Relaxed surfaces of ZrTaCo2 (P21/m)

Miller indices refer to the conventional cell with roughly a = 6.0 Å, b = 4.0 Å, c = 5.0 Å, beta = 90.0°. A slab's termination, or an adsorbate's site, needn't be the most stable one. Unless it was free, the lattice is the bulk crystal's, which may come from another functional.

A (001) slab (12 Co, 6 Ta and 6 Zr atoms), relaxed in PBEsol:
24
Lattice="4.0477 0 0 0 5.8022 0 0 0 28.6049" pbc="T T F"
Zr 1.012 4.891 7.565
Co 3.036 3.108 7.821
Co 3.036 0.459 8.415
Ta 1.012 1.989 8.729
Co 1.012 5.565 9.945
Ta 3.036 4.067 9.954
Zr 3.036 1.184 11.041
Co 1.012 2.883 10.997
Zr 1.012 4.993 12.519
Co 3.036 3.284 12.642
Co 3.036 0.591 13.54
Ta 1.012 2.139 13.633
Ta 3.036 4.189 14.972
Co 1.012 5.736 15.065
Co 1.012 3.044 15.963
Zr 3.036 1.335 16.086
Co 3.036 3.445 17.608
Zr 1.012 5.143 17.564
Co 3.036 0.763 18.66
Ta 1.012 2.261 18.651
Ta 3.036 4.339 19.876
Co 1.012 0.067 20.19
Co 1.012 3.22 20.784
Zr 3.036 1.437 21.04

A (210) slab (20 Co, 10 Ta and 10 Zr atoms), relaxed in PBEsol:
40
Lattice="5.016 0 0 -0.2026 9.9579 0 0 0 25.3186" pbc="T T F"
Zr 4.061 3.527 7.647
Co 3.013 6.054 7.753
Co 4.1 1.004 7.94
Ta 2.936 8.61 7.856
Zr 0.458 6.428 8.066
Ta 1.7 1.421 8.271
Co 1.545 3.945 8.275
Co 0.563 9.049 8.383
Co 3.919 7.573 9.762
Co 3.065 2.676 9.907
Ta 2.902 5.25 10.034
Zr 4.154 0.21 10.24
Zr 0.453 3.141 10.509
Ta 1.498 8.111 10.488
Co 1.6 0.71 10.663
Co 0.557 5.766 10.664
Co 3.881 4.354 12.215
Zr 3.919 7.014 12.303
Ta 2.892 2.042 12.459
Co 2.794 9.471 12.493
Co 1.411 7.327 12.826
Ta 1.516 4.797 12.859
Zr 0.286 9.783 13.016
Co 0.527 2.485 13.104
Co 3.851 1.074 14.655
Co 2.808 6.129 14.656
Zr 3.955 3.698 14.809
Ta 2.708 8.686 14.831
Zr 0.254 6.629 15.079
Ta 1.506 1.589 15.285
Co 1.343 4.163 15.411
Co 0.286 9.225 15.557
Co 3.643 7.748 16.936
Co 2.863 2.895 17.043
Ta 2.708 5.419 17.047
Zr 3.95 0.411 17.253
Co 0.308 5.836 17.379
Ta 1.27 8.188 17.463
Co 1.395 0.785 17.566
Zr 0.347 3.313 17.671

A (100) slab (12 Co, 6 Ta and 6 Zr atoms), relaxed in PBEsol:
24
Lattice="4.0477 0 0 0 5.016 0 0 0 31.6824" pbc="T T F"
Co 1.012 3.235 7.65
Zr 1.012 0.723 8.19
Ta 3.036 3.147 9.037
Co 3.036 0.782 9.841
Co 1.012 4.153 10.201
Ta 1.012 1.718 11.052
Zr 3.036 4.085 11.916
Co 3.036 1.549 12.595
Co 1.012 2.998 13.339
Zr 1.012 0.449 13.947
Ta 3.036 2.891 14.857
Co 3.036 0.535 15.653
Co 1.012 3.873 16.029
Ta 1.012 1.517 16.825
Zr 3.036 3.959 17.736
Co 3.036 1.41 18.343
Co 1.012 2.859 19.088
Zr 1.012 0.323 19.766
Ta 3.036 2.69 20.63
Co 3.036 0.255 21.481
Co 1.012 3.626 21.841
Ta 1.012 1.261 22.646
Zr 3.036 3.685 23.492
Co 3.036 1.173 24.032
